Relaxed point defects in GaSiO3 (I41/a)

Each is one defect in a periodic cell, named by the atoms that it adds and removes. Nearby atoms may have rearranged, and its site needn't be the most stable one. Unless it was free, the lattice is the bulk crystal's, which may come from another functional.

One interstitial O atom (Ga16O49Si16, charge +1, atomic moments summing to 0.6 μB), loosely relaxed in r2SCAN:
81
Lattice="6.8177 6.8177 -6.7754 6.8177 6.8177 6.7754 6.8177 -6.8177 -6.7754" pbc="T T T"
O 12.255 0.119 -12.036
O 14.447 1.641 -11.801
Si 12.89 1.44 -11.441
O 12.845 1.31 -9.768
O 9.958 1.506 -9.706
Ga 11.364 0.733 -8.687
O 11.149 -1.023 -8.48
Ga 13.351 4.678 -8.473
O 17.074 4.709 -8.54
Ga 13.75 2.29 -8.428
O 10.019 2.126 -8.286
Si 8.508 2.651 -7.827
O 8.857 -4.242 -7.206
O 12.504 1.448 -7.232
O 14.604 5.392 -7.171
O 8.685 2.798 -6.232
Si 12.234 1.938 -5.66
O 12.02 3.562 -5.664
Si 8.853 -4.237 -5.556
O 15.385 3.33 -5.61
Si 15.051 4.926 -5.639
O 8.304 -0.051 -5.209
Ga 18.103 5.443 -5.157
O 16.321 5.806 -5.232
O 5.243 -4.063 -5.083
O 8.53 -2.699 -5.138
O 6.133 -1.593 -5.067
O 10.981 1.159 -5.073
Ga 5.258 2.437 -5.15
Ga 9.199 1.478 -5.011
Ga 11.658 7.809 -5.047
O 11.255 6.025 -4.95
Ga 14.861 8.426 -4.851
O 13.574 1.614 -4.797
Ga 8.451 4.578 -4.812
Si 7.685 -1.403 -4.668
O 13.792 5.217 -4.66
Si 15.15 2.039 -4.625
Si 12.209 4.792 -4.592
O 4.945 4.261 -3.798
O 12.998 8.16 -3.771
O 8.676 2.63 -3.645
O 15.484 2.462 -3.078
O 11.853 4.271 -3.082
O 7.705 -1.358 -2.994
O 6.802 1.492 -2.151
Si 5.298 4.622 -2.243
O 6.859 5.091 -2.173
Si 12.787 8.234 -2.15
Si 8.325 2.074 -2.149
O 9.382 0.91 -1.778
Ga 11.184 5.427 -1.754
O 9.396 5.665 -1.814
O 12.004 9.602 -1.818
Ga 9.041 -0.834 -1.728
O 4.248 0.867 -1.721
Ga 2.489 1.295 -1.733
Ga 12.26 2.542 -1.701
Ga 15.129 4.202 -1.678
O 15.054 10.87 -1.746
O 12.024 6.981 -1.557
O 14.268 8.344 -1.476
O 5.084 3.326 -1.31
Si 11.708 11.084 -1.284
Si 5.492 1.747 -1.201
Si 8.143 4.892 -1.188
O 8.453 3.29 -1.087
O 11.727 4.196 -0.448
O 5.929 1.388 0.31
O 7.751 5.429 0.298
O 11.799 11.001 0.354
Si 11.74 4.263 1.196
Ga 5.942 5.077 1.579
Ga 8.939 5.87 1.669
O 9.292 7.65 1.713
O 3.405 2.065 1.835
O 10.354 4.788 1.769
O 7.594 5.444 2.897
Si 7.536 5.429 4.532
O 5.97 5.342 4.937
O 8.25 6.679 5.189

Ga in place of one Si atom (Ga17O48Si15, charge +1), loosely relaxed in r2SCAN:
80
Lattice="6.8177 6.8177 -6.7754 6.8177 6.8177 6.7754 6.8177 -6.8177 -6.7754" pbc="T T T"
O 12.18 0.011 -11.721
Si 12.645 1.471 -11.318
O 12.615 1.569 -9.642
O 8.888 4.162 -8.722
O 10.355 2.081 -8.473
Ga 12.075 3.057 -8.493
O 17.452 4.968 -8.455
O 11.22 -1.094 -8.368
Ga 11.583 0.607 -8.356
Ga 8.393 -2.531 -8.31
Si 8.862 2.7 -8.055
O 8.751 -4.371 -7.3
O 14.574 5.318 -7.323
O 12.506 1.728 -7.121
O 8.824 2.853 -6.44
Si 14.922 4.876 -5.758
Si 8.676 -4.293 -5.654
O 7.906 0.233 -5.71
O 15.135 3.265 -5.714
O 8.692 -2.703 -5.456
Si 12.135 1.904 -5.498
O 11.796 3.49 -5.376
O 16.252 5.673 -5.338
O 10.868 0.982 -5.199
Ga 9.088 1.458 -5.198
O 7.29 -4.963 -5.094
Ga 5.233 2.272 -5.051
Ga 8.5 4.568 -5.035
Ga 18.014 5.33 -5.05
Ga 11.422 7.69 -4.994
O 9.906 8.6 -4.97
Ga 7.722 -1.321 -4.896
O 13.674 5.242 -4.773
O 11.095 5.921 -4.763
O 13.45 1.563 -4.619
Si 15.026 2.052 -4.634
O 6 -1.937 -4.357
Si 12.151 4.765 -4.414
O 12.803 8.183 -3.815
O 8.661 2.518 -3.731
O 4.909 4.181 -3.672
O 15.484 2.571 -3.157
O 8.051 -1.199 -3.036
O 11.99 4.324 -2.846
Ga 6.562 -1.86 -2.281
Si 8.418 2.047 -2.187
Si 5.423 4.601 -2.199
O 6.95 5.197 -2.216
Si 12.92 8.267 -2.175
O 6.909 1.408 -2.025
O 4.306 0.988 -1.889
Ga 2.526 1.361 -1.9
O 14.501 8.593 -1.874
O 9.497 0.964 -1.681
O 11.997 9.502 -1.689
Ga 9.208 -0.81 -1.615
Ga 12.265 2.539 -1.469
Ga 11.356 5.501 -1.507
O 9.557 5.761 -1.548
O 12.427 6.932 -1.479
O 13.257 11.781 -1.464
Si 5.546 1.726 -1.191
O 5.34 3.345 -1.185
O 8.537 3.347 -1.228
Si 8.224 4.943 -1.2
Si 11.888 11.002 -1.109
O 11.95 4.356 -0.142
O 7.669 5.339 0.291
O 5.766 1.247 0.355
O 11.803 10.864 0.521
Si 11.625 4.221 1.462
Ga 7.481 1.869 1.595
Ga 6.083 4.564 1.612
Ga 8.805 5.896 1.658
O 9.165 7.655 1.717
O 11.596 2.619 1.759
O 10.246 4.878 1.867
O 7.51 5.327 2.901
Si 7.786 5.328 4.517
O 8.353 6.715 4.99

Ga in place of one Si atom (Ga17O48Si15, charge -1), loosely relaxed in r2SCAN:
80
Lattice="6.8177 6.8177 -6.7754 6.8177 6.8177 6.7754 6.8177 -6.8177 -6.7754" pbc="T T T"
O 12.251 0.054 -12.08
Si 12.772 1.43 -11.473
O 12.772 1.391 -9.839
O 11.156 -0.889 -8.633
O 10.119 1.93 -8.576
Ga 11.556 0.876 -8.496
Ga 14.277 2.03 -8.494
O 8.588 4.076 -8.481
Ga 12.96 4.668 -8.433
Si 8.79 2.554 -7.976
O 8.88 -4.221 -7.197
O 12.84 1.357 -7.248
O 14.612 5.281 -7.111
O 8.808 2.595 -6.337
Si 8.769 -4.204 -5.557
Ga 12.246 1.88 -5.574
O 11.705 3.635 -5.582
Si 15.001 4.887 -5.57
O 15.383 3.301 -5.505
O 7.999 -0.069 -5.225
O 10.943 0.682 -5.18
O 7.491 -5.099 -5.127
O 8.498 -2.661 -5.148
Ga 9.229 1.233 -5.109
Ga 5.154 2.451 -5.109
Ga 8.662 4.267 -5.051
Ga 18.013 5.452 -5.093
O 16.232 5.794 -5.08
Ga 11.6 7.902 -5.048
O 6.011 -1.775 -4.913
O 11.237 6.144 -4.912
Si 7.561 -1.457 -4.591
Si 12.09 4.825 -4.571
O 13.699 5.155 -4.632
Si 15.157 2.034 -4.49
O 13.585 1.728 -4.341
O 4.958 4.244 -3.79
O 12.93 8.359 -3.826
O 8.793 2.453 -3.734
O 7.655 -1.418 -2.952
O 15.759 2.5 -3.023
O 11.723 4.366 -3.026
Si 5.299 4.712 -2.263
O 6.789 1.676 -2.168
Si 8.378 2.072 -2.204
O 6.869 5.144 -2.184
Si 12.827 8.324 -2.19
O 10.424 -1.889 -1.886
Ga 8.939 -0.928 -1.688
O 9.255 0.848 -1.657
Ga 2.561 1.286 -1.668
Ga 12.454 2.821 -1.744
Ga 15.084 4.104 -1.736
Ga 11.125 5.551 -1.697
O 14.335 8.478 -1.651
O 11.924 9.586 -1.744
O 4.323 0.911 -1.58
O 9.355 5.879 -1.612
O 12.165 6.992 -1.649
O 13.006 11.988 -1.546
O 5.057 3.45 -1.266
Si 5.527 1.887 -1.171
O 8.58 3.371 -1.248
Si 8.126 4.944 -1.169
Si 11.707 11.09 -1.215
O 11.679 4.305 -0.419
O 7.63 5.301 0.337
O 5.976 1.576 0.368
O 11.569 10.961 0.41
Si 11.6 4.205 1.217
O 11.82 2.639 1.563
Ga 7.791 1.875 1.666
Ga 8.777 5.815 1.703
O 10.219 4.754 1.772
Ga 5.604 5.269 1.773
O 9.189 7.585 1.769
O 3.303 2.076 1.863
O 7.521 5.371 3.004
Si 7.678 5.346 4.632
O 8.331 6.677 5.202

Ga in place of one Si atom (Ga17O48Si15, charge -3), relaxed in r2SCAN:
80
Lattice="6.8177 6.8177 -6.7754 6.8177 6.8177 6.7754 6.8177 -6.8177 -6.7754" pbc="T T T"
O 14.206 1.531 -12.023
Si 12.677 1.293 -11.533
O 12.73 1.23 -9.902
O 10.008 1.92 -8.769
Ga 14.544 1.97 -8.74
Ga 11.534 1.01 -8.519
O 11.299 -0.767 -8.256
Ga 12.872 5.26 -8.264
Si 8.748 2.594 -8.074
O 12.556 1.837 -7.214
O 14.784 5.32 -7.201
Ga 7.898 -1.691 -6.732
O 8.889 2.647 -6.437
O 8.075 -0.104 -5.657
O 15.242 3.226 -5.687
Si 15.029 4.836 -5.664
Si 12.206 1.893 -5.63
Si 8.762 -4.449 -5.522
O 18.909 6.791 -5.402
O 11.011 0.861 -5.282
Ga 9.226 1.207 -5.253
O 11.726 3.397 -5.22
O 8.478 -2.877 -5.131
Ga 8.384 4.182 -5.079
Ga 17.989 5.261 -5.122
O 11.107 5.936 -5.059
Ga 14.435 8.348 -5.112
O 16.201 5.666 -4.98
Ga 11.41 7.727 -5.019
O 5.998 -1.856 -4.912
O 13.649 5.181 -4.867
O 13.517 1.503 -4.759
Si 15.104 1.956 -4.669
Ga 6.295 0.271 -4.595
O 9.924 8.602 -4.566
Si 12.112 4.806 -4.519
O 8.719 2.324 -3.813
O 12.803 8.021 -3.784
Ga 7.275 -2.653 -3.611
O 4.865 4.393 -3.617
O 15.472 2.454 -3.19
O 7.564 -0.838 -2.978
O 11.98 4.649 -2.908
O 10.451 -1.753 -2.193
Si 8.455 2.119 -2.202
Si 5.306 4.841 -2.155
O 6.903 5.239 -2.224
Si 12.727 8.371 -2.173
O 11.946 9.77 -2.054
O 4.34 1.137 -1.901
O 6.891 1.753 -1.941
Ga 9.004 -0.767 -1.811
Ga 2.531 1.441 -1.846
O 15.36 10.932 -1.779
O 9.386 6.005 -1.652
O 14.255 8.548 -1.687
O 9.41 0.99 -1.593
Ga 11.155 5.66 -1.581
Ga 13.054 3.192 -1.513
O 8.736 3.511 -1.431
Si 11.657 11.214 -1.36
Si 8.177 5.03 -1.257
O 12.036 7.204 -1.341
Si 5.481 1.977 -1.17
O 5.19 3.576 -1.119
O 2.364 2.33 -0.278
O 11.546 4.35 -0.339
O 11.367 11.016 0.196
O 7.673 5.258 0.283
O 5.715 1.491 0.39
Si 11.533 4.147 1.28
O 11.77 2.572 1.567
Ga 5.767 5.017 1.581
O 9.189 7.525 1.645
Ga 8.785 5.773 1.688
O 10.152 4.637 1.912
O 7.456 5.33 2.921
Si 7.656 5.403 4.555
O 8.431 6.704 4.991
O 6.19 5.294 5.211

Ga in place of one Si atom (Ga17O48Si15, charge -2, atomic moments summing to 0.6 μB), loosely relaxed in r2SCAN:
80
Lattice="6.8177 6.8177 -6.7754 6.8177 6.8177 6.7754 6.8177 -6.8177 -6.7754" pbc="T T T"
Si 12.666 1.281 -11.553
O 12.699 1.326 -9.897
Ga 14.219 2.166 -8.8
O 10.012 1.982 -8.728
Ga 11.468 0.977 -8.533
O 11.243 -0.791 -8.333
Si 8.707 2.608 -8.066
O 12.632 1.846 -7.325
O 9.142 -4.462 -7.092
O 14.717 5.442 -7.067
Ga 8.131 -1.613 -6.832
O 8.821 2.675 -6.429
Si 12.253 1.903 -5.72
O 15.224 3.228 -5.724
O 8.101 -0.128 -5.572
Si 15.036 4.841 -5.578
Si 8.774 -4.459 -5.55
O 11.009 0.907 -5.47
Ga 9.227 1.247 -5.268
O 11.816 3.407 -5.292
O 18.975 6.713 -5.317
O 7.373 -5.231 -5.227
O 8.527 -2.876 -5.138
Ga 8.328 4.216 -5.072
Ga 18.043 5.172 -5.096
O 11.167 5.918 -5.067
Ga 14.466 8.352 -5.121
Ga 11.439 7.711 -5.04
O 16.269 5.61 -4.939
O 13.536 1.451 -4.845
O 5.931 -1.967 -4.704
Ga 6.241 0.248 -4.668
Si 15.116 1.938 -4.719
O 13.702 5.149 -4.692
O 9.929 8.557 -4.618
Si 12.135 4.781 -4.489
O 8.737 2.345 -3.819
O 12.826 8.043 -3.818
Ga 7.391 -2.599 -3.669
O 4.918 4.287 -3.602
O 15.451 2.426 -3.231
O 7.55 -0.93 -2.853
O 11.879 4.568 -2.894
Si 8.455 2.131 -2.215
Si 5.315 4.819 -2.158
O 6.891 5.299 -2.206
Si 12.743 8.368 -2.204
O 10.375 -1.826 -2.073
O 12.002 9.788 -2.078
O 6.89 1.736 -1.984
O 4.339 1.158 -1.921
Ga 2.523 1.443 -1.87
O 15.271 10.927 -1.785
Ga 8.998 -0.757 -1.683
O 14.271 8.488 -1.694
O 9.412 1.003 -1.604
Ga 11.135 5.657 -1.566
O 9.37 6.028 -1.562
Ga 13.01 3.182 -1.531
Ga 6.013 -1.374 -1.393
O 8.712 3.526 -1.439
O 12.026 7.201 -1.399
Si 11.672 11.198 -1.337
Si 5.492 1.981 -1.185
Si 8.151 5.041 -1.23
O 5.231 3.583 -1.086
O 11.674 4.418 -0.29
O 11.488 10.946 0.228
O 7.629 5.24 0.307
O 5.739 1.444 0.351
Si 11.521 4.099 1.307
O 11.71 2.498 1.489
Ga 5.799 4.985 1.619
O 9.219 7.52 1.593
Ga 8.785 5.776 1.673
O 10.109 4.583 1.858
O 7.455 5.377 2.918
Si 7.621 5.433 4.555
O 8.436 6.701 5.019
O 6.132 5.366 5.17

Ga in place of one O atom (Ga17O47Si16, charge +1), loosely relaxed in r2SCAN:
80
Lattice="6.8177 6.8177 -6.7754 6.8177 6.8177 6.7754 6.8177 -6.8177 -6.7754" pbc="T T T"
O 14.349 1.678 -11.874
Si 12.817 1.657 -11.342
O 12.932 1.5 -9.71
O 10.101 1.969 -8.592
O 17.127 4.781 -8.625
O 11.159 -0.716 -8.463
Ga 12.643 5.002 -8.54
Ga 11.663 1.109 -8.447
Ga 14.754 1.771 -8.353
O 8.299 3.924 -8.193
Si 8.709 2.391 -7.93
Ga 9.132 -0.777 -7.738
O 8.828 -4.307 -7.238
O 14.454 5.176 -7.136
O 12.748 1.592 -7.044
O 8.715 2.169 -6.31
Si 8.783 -4.238 -5.583
Si 14.896 4.839 -5.595
Si 12.152 1.865 -5.534
O 15.348 3.272 -5.512
O 11.627 3.422 -5.437
O 6.364 -1.286 -5.348
O 8.584 -2.655 -5.226
O 11.008 0.789 -5.223
O 18.728 7.315 -5.183
Ga 9.166 0.738 -5.078
Ga 5.496 2.945 -5.081
Ga 17.9 5.734 -5.125
O 16.086 5.819 -5.132
O 11.213 6.048 -5.08
Ga 11.575 7.821 -5.105
Ga 8.274 3.687 -4.999
O 5.385 -3.709 -4.936
Si 7.838 -1.314 -4.654
Si 15.029 1.982 -4.576
Si 11.99 4.749 -4.562
O 13.606 5.011 -4.611
O 13.415 1.741 -4.5
O 8.821 2.097 -3.757
O 4.891 4.584 -3.764
O 12.842 8.352 -3.843
O 7.629 -1.407 -3.027
O 15.536 2.331 -3.04
O 11.566 4.43 -2.998
O 6.751 1.803 -2.174
Si 8.376 1.977 -2.197
Si 5.249 4.831 -2.199
Si 12.808 8.331 -2.208
O 6.808 5.201 -1.985
Ga 14.767 3.719 -1.793
O 14.381 8.231 -1.784
O 4.331 0.925 -1.658
Ga 2.559 1.183 -1.693
Ga 12.255 2.97 -1.659
Ga 11.016 5.646 -1.676
Ga 8.847 -1.026 -1.643
O 12.022 7.091 -1.623
O 12.154 9.688 -1.622
O 1.626 -0.3 -1.52
O 9.12 0.758 -1.474
O 8.709 3.387 -1.453
O 9.253 5.987 -1.533
O 4.904 3.504 -1.327
Si 5.469 1.961 -1.202
Si 11.718 11.196 -1.229
Si 8.154 4.882 -1.129
O 11.573 4.409 -0.367
O 5.917 1.63 0.333
O 11.662 11.263 0.417
O 7.816 5.002 0.464
Si 11.865 4.57 1.25
Ga 7.773 1.812 1.642
O 8.983 7.537 1.626
O 3.312 2.036 1.818
Ga 5.981 4.846 1.824
Ga 8.937 5.741 1.768
O 10.609 5.189 2.003
O 7.721 5.156 3.056
Si 7.664 5.263 4.694
O 6.082 5.364 5.033

Ga in place of one O atom (Ga17O47Si16, charge -1), loosely relaxed in r2SCAN:
80
Lattice="6.8177 6.8177 -6.7754 6.8177 6.8177 6.7754 6.8177 -6.8177 -6.7754" pbc="T T T"
O 14.311 1.528 -11.9
O 12.307 -0.101 -11.835
Si 12.774 1.353 -11.44
O 12.766 1.573 -9.806
O 10.02 2.01 -8.771
O 11.209 -0.762 -8.679
O 17.14 4.938 -8.552
Ga 11.486 1.017 -8.55
Ga 14.35 2.076 -8.508
Ga 12.695 4.984 -8.437
Si 8.807 2.693 -7.995
O 12.647 1.568 -7.178
O 8.807 -4.119 -7.084
O 14.512 5.273 -7.074
Ga 8.31 -0.664 -6.544
O 9.099 2.764 -6.382
Si 12.368 1.914 -5.591
O 15.507 3.312 -5.569
Si 15.014 4.871 -5.571
O 11.989 3.495 -5.489
Si 8.764 -4.337 -5.448
Ga 9.388 1.126 -5.295
O 11.394 6.052 -5.154
Ga 5.661 2.709 -5.079
Ga 17.961 5.388 -5.059
O 16.225 5.839 -5.142
Ga 11.686 7.832 -5.07
O 11.209 0.992 -5.003
Ga 8.256 3.964 -4.998
O 8.454 -2.939 -4.683
O 13.716 1.624 -4.734
O 5.83 -2.128 -4.573
Si 15.304 2.003 -4.606
Si 7.405 -1.659 -4.541
Si 12.181 4.803 -4.544
O 13.794 5.09 -4.516
O 8.786 2.293 -3.809
O 12.97 8.258 -3.766
O 4.921 4.207 -3.726
O 15.707 2.44 -3.104
O 11.646 4.466 -3.04
O 7.507 -1.261 -2.92
Si 8.344 2.063 -2.251
O 6.721 1.797 -2.194
Si 5.316 4.795 -2.242
O 6.892 5.23 -2.203
Si 12.81 8.359 -2.135
Ga 12.294 2.677 -1.804
O 11.846 9.623 -1.823
Ga 8.831 -0.919 -1.651
O 15.375 11.012 -1.746
O 9.13 0.855 -1.561
Ga 2.482 1.433 -1.629
Ga 11.165 5.572 -1.613
O 4.258 1.077 -1.469
O 9.391 5.93 -1.525
O 12.216 7.02 -1.508
O 14.263 8.642 -1.466
O 8.607 3.413 -1.371
Ga 14.541 4.185 -1.406
O 5.104 3.597 -1.16
Si 8.145 4.97 -1.195
Si 11.663 11.113 -1.226
Si 5.512 2.013 -1.121
O 11.721 4.338 -0.331
O 7.628 5.277 0.33
O 6.037 1.654 0.389
O 11.638 10.963 0.413
Si 11.51 4.02 1.258
O 11.763 2.423 1.412
Ga 7.887 1.836 1.676
Ga 5.813 5.118 1.723
Ga 8.833 5.808 1.669
O 9.348 7.551 1.664
O 10.079 4.51 1.758
O 3.321 1.883 1.85
O 7.53 5.491 2.976
Si 7.632 5.462 4.62
O 6.119 5.21 5.139
O 8.255 6.792 5.224

Ga in place of one O atom (Ga17O47Si16, charge +2, atomic moments summing to 0.7 μB), loosely relaxed in r2SCAN:
80
Lattice="6.8177 6.8177 -6.7754 6.8177 6.8177 6.7754 6.8177 -6.8177 -6.7754" pbc="T T T"
O 14.354 1.683 -11.866
Si 12.816 1.653 -11.349
O 12.916 1.522 -9.712
O 10.054 1.822 -8.584
O 17.133 4.769 -8.628
Ga 12.677 4.995 -8.536
O 11.111 -0.723 -8.446
Ga 11.69 1.109 -8.423
Ga 14.767 1.831 -8.382
O 8.305 3.871 -8.246
Ga 9.118 -0.765 -8.054
Si 8.698 2.354 -7.911
O 8.872 -4.35 -7.23
O 14.481 5.173 -7.137
O 12.76 1.607 -7.021
O 8.732 2.173 -6.294
Si 8.796 -4.244 -5.563
Si 14.904 4.844 -5.591
Si 12.154 1.876 -5.514
O 15.363 3.279 -5.483
O 6.354 -1.292 -5.357
O 11.614 3.432 -5.42
O 8.575 -2.653 -5.273
O 11.013 0.792 -5.214
O 18.744 7.3 -5.183
Ga 9.173 0.738 -5.074
Ga 5.484 2.938 -5.067
Ga 17.893 5.736 -5.125
O 16.077 5.832 -5.095
O 11.219 6.076 -5.066
Ga 11.603 7.851 -5.078
O 5.373 -3.726 -4.986
Ga 8.247 3.678 -4.975
Si 7.844 -1.313 -4.689
Si 15.027 1.99 -4.559
Si 11.994 4.77 -4.583
O 13.611 5.008 -4.599
O 13.408 1.786 -4.455
O 8.824 2.082 -3.752
O 4.838 4.574 -3.753
O 12.871 8.358 -3.815
O 7.664 -1.377 -3.057
O 15.572 2.331 -3.015
O 11.565 4.462 -2.993
O 6.759 1.823 -2.162
Si 8.383 1.985 -2.189
Si 5.2 4.806 -2.194
Si 12.805 8.317 -2.186
O 6.745 5.205 -1.977
Ga 14.914 3.634 -1.758
Ga 8.87 -1.012 -1.653
Ga 2.603 1.11 -1.692
Ga 12.457 3.343 -1.703
Ga 10.911 5.704 -1.692
O 14.371 8.156 -1.724
O 4.368 0.884 -1.639
O 12.016 7.065 -1.63
O 12.168 9.666 -1.579
O 1.637 -0.343 -1.546
O 8.702 3.421 -1.48
O 9.168 6.026 -1.549
O 9.123 0.774 -1.448
O 4.862 3.479 -1.326
Si 5.48 1.954 -1.187
Si 11.717 11.181 -1.212
Si 8.095 4.889 -1.134
O 11.559 4.431 -0.404
O 5.932 1.65 0.35
O 11.644 11.255 0.432
O 7.776 4.999 0.456
Si 11.857 4.566 1.241
Ga 7.811 1.832 1.625
O 8.967 7.528 1.676
Ga 5.926 4.84 1.834
Ga 8.896 5.728 1.76
O 3.324 2.047 1.852
O 10.575 5.169 1.946
O 7.691 5.125 3.043
Si 7.658 5.222 4.679
O 6.09 5.338 5.054

Si in place of one Ga atom (Ga15O48Si17, charge +1), loosely relaxed in r2SCAN:
80
Lattice="6.8177 6.8177 -6.7754 6.8177 6.8177 6.7754 6.8177 -6.8177 -6.7754" pbc="T T T"
O 14.43 1.434 -11.846
Si 12.845 1.473 -11.412
O 12.831 1.476 -9.773
O 17.173 4.898 -8.657
O 11.127 -0.775 -8.617
O 10.101 2.096 -8.584
Ga 11.506 0.995 -8.542
Ga 12.671 4.941 -8.473
Ga 14.541 1.735 -8.426
O 8.314 3.965 -8.063
Si 8.703 2.396 -7.884
O 8.73 -4.236 -7.174
O 12.651 1.469 -7.134
O 14.477 5.096 -7.127
O 8.731 2.136 -6.279
Ga 8.7 5.747 -5.733
Si 12.202 1.894 -5.632
O 11.846 3.484 -5.561
Si 14.925 4.818 -5.581
Si 8.775 -4.32 -5.534
O 15.305 3.241 -5.437
O 6.278 -1.455 -5.259
O 5.422 -3.956 -5.196
O 10.892 1.063 -5.171
O 16.164 5.76 -5.178
O 11.209 6.037 -5.218
O 18.895 7.04 -5.244
Ga 11.689 7.818 -5.181
O 8.627 -0.227 -5.072
Si 9.28 1.248 -5.054
Ga 5.303 2.587 -5.126
Ga 17.965 5.515 -5.117
O 8.483 -2.848 -4.962
Si 7.737 -1.471 -4.572
O 13.429 1.565 -4.62
Si 12.057 4.789 -4.614
O 13.65 5.154 -4.616
Si 15.026 1.926 -4.528
O 12.944 8.263 -3.912
O 4.981 4.378 -3.782
O 8.901 2.041 -3.698
O 11.572 4.451 -3.094
O 7.562 -1.399 -2.953
O 15.358 2.317 -2.971
O 6.689 1.797 -2.305
Si 12.821 8.344 -2.277
Si 8.311 1.957 -2.189
Si 5.255 4.801 -2.222
O 6.821 5.201 -1.984
O 12.138 9.753 -1.868
O 4.231 0.982 -1.661
Ga 11.919 2.67 -1.74
Ga 15.041 4.176 -1.716
Ga 11.08 5.622 -1.711
O 11.97 7.149 -1.679
O 14.349 8.309 -1.75
Ga 8.836 -1.027 -1.623
Ga 2.455 1.284 -1.633
O 9.305 5.908 -1.51
O 8.986 0.759 -1.368
O 8.636 3.344 -1.407
Si 5.451 1.95 -1.258
O 4.942 3.504 -1.282
Si 11.728 11.192 -1.266
O 1.672 -0.316 -1.205
Si 8.147 4.872 -1.107
O 11.655 4.346 -0.466
O 6.002 1.549 0.229
O 11.649 11.066 0.372
O 7.812 5.039 0.499
Si 11.849 4.375 1.165
Ga 7.935 1.685 1.571
O 3.347 1.915 1.732
Ga 8.994 5.731 1.787
O 9.126 7.532 1.761
Ga 6.051 4.868 1.856
O 10.534 4.858 1.92
O 7.81 5.297 3.178
Si 7.697 5.295 4.803
O 6.121 5.409 5.142

Si in place of one Ga atom (Ga15O48Si17, charge +3, atomic moments summing to 1.2 μB), loosely relaxed in r2SCAN:
80
Lattice="6.8177 6.8177 -6.7754 6.8177 6.8177 6.7754 6.8177 -6.8177 -6.7754" pbc="T T T"
O 12.248 0.091 -11.991
O 14.36 1.675 -11.766
Si 12.821 1.441 -11.387
O 12.782 1.323 -9.719
O 10.134 2.031 -8.64
O 17.125 4.796 -8.591
O 11.074 -0.919 -8.531
Ga 11.418 0.83 -8.478
Ga 13.338 4.671 -8.451
Ga 13.86 2.246 -8.447
Si 8.765 2.56 -8.04
O 8.756 -4.216 -7.187
O 12.683 1.42 -7.151
O 14.558 5.436 -7.15
O 8.899 2.546 -6.37
Si 12.336 1.835 -5.573
O 15.341 3.421 -5.585
Si 14.916 4.995 -5.584
Si 8.777 -4.24 -5.542
O 11.909 3.404 -5.534
O 8.209 -0.096 -5.232
O 5.098 -4.122 -5.051
O 8.548 -2.712 -5.058
O 11.146 0.869 -5.116
Ga 9.397 1.198 -5.096
Ga 5.689 3.203 -5.084
Ga 8.114 3.721 -5.085
Ga 17.87 5.619 -5.089
O 11.099 5.907 -5.092
O 16.121 5.946 -5.123
Ga 11.474 7.667 -5.094
O 6.109 -1.685 -5.003
O 13.661 1.607 -4.677
O 13.614 5.193 -4.653
Si 7.652 -1.451 -4.622
Si 15.206 2.138 -4.582
Si 12.046 4.721 -4.571
O 8.797 2.468 -3.769
O 4.892 4.369 -3.764
O 12.788 8.19 -3.818
O 15.587 2.573 -3.059
O 7.675 -1.32 -2.954
O 11.653 4.315 -3.037
O 6.792 1.646 -2.166
Si 8.36 2.091 -2.208
Si 5.265 4.73 -2.18
Si 12.801 8.248 -2.161
O 6.827 5.22 -2.074
Ga 9.02 -0.825 -1.699
O 4.247 0.944 -1.659
O 9.353 0.926 -1.746
Ga 2.486 1.377 -1.707
Ga 12.229 2.597 -1.691
Ga 14.996 4.244 -1.656
Ga 11.159 5.486 -1.657
O 14.348 8.452 -1.721
O 11.973 9.549 -1.655
O 15.301 10.916 -1.67
O 9.385 5.901 -1.474
O 12.184 6.931 -1.545
O 5.093 3.423 -1.254
O 8.536 3.394 -1.259
Si 11.689 11.076 -1.261
Si 5.487 1.835 -1.193
Si 8.143 4.963 -1.159
O 11.664 4.197 -0.398
O 5.903 1.436 0.352
O 11.613 11.116 0.414
O 7.741 5.294 0.456
Si 11.701 4.218 1.239
Ga 7.264 2.177 1.683
Si 6.631 4.681 1.664
Ga 9.111 6.02 1.699
O 9.366 7.768 1.703
O 3.324 2.006 1.798
O 10.335 4.779 1.847
O 7.66 5.351 2.876
Si 7.636 5.37 4.588
O 6.094 5.195 5.007
O 8.272 6.739 5.006
